Relaxed surfaces of BaNbO3 (Pm-3m)

Miller indices refer to the conventional cell with roughly a = 4.1 Å. A slab's termination, or an adsorbate's site, needn't be the most stable one. Unless it was free, the lattice is the bulk crystal's, which may come from another functional.

A (100) slab with Ba6O6 beyond the crystal's formula (Ba10Nb4O18), relaxed in r2SCAN:
32
Lattice="5.7986 0 0 0 5.7986 0 0 0 32.201" pbc="T T F"
Ba 0.1 2.086 9.351
Ba 3 4.986 9.351
O 2.667 2.419 9.556
O 5.566 5.318 9.556
O 0.018 2.168 11.987
O 2.917 5.069 11.987
Ba 2.919 2.167 12.084
Ba 0.02 5.066 12.084
Nb 0.024 2.163 14.044
Nb 2.923 5.062 14.044
O 1.473 0.713 14.06
O 4.377 0.709 14.062
O 1.478 3.608 14.059
O 4.373 3.613 14.057
O 0.023 2.167 16.1
Ba 2.924 2.163 16.1
Ba 0.025 5.061 16.1
O 2.923 5.059 16.1
O 1.476 0.716 18.133
O 4.376 0.71 18.133
O 1.475 3.611 18.149
O 4.374 3.614 18.149
Nb 0.024 2.16 18.157
Nb 2.924 5.065 18.157
Ba 2.919 2.167 20.116
Ba 0.019 5.059 20.116
O 0.018 2.144 20.212
O 2.918 5.082 20.212
O 2.653 2.411 22.644
O 5.552 4.814 22.644
Ba 0.102 2.273 22.855
Ba 3.001 4.952 22.855
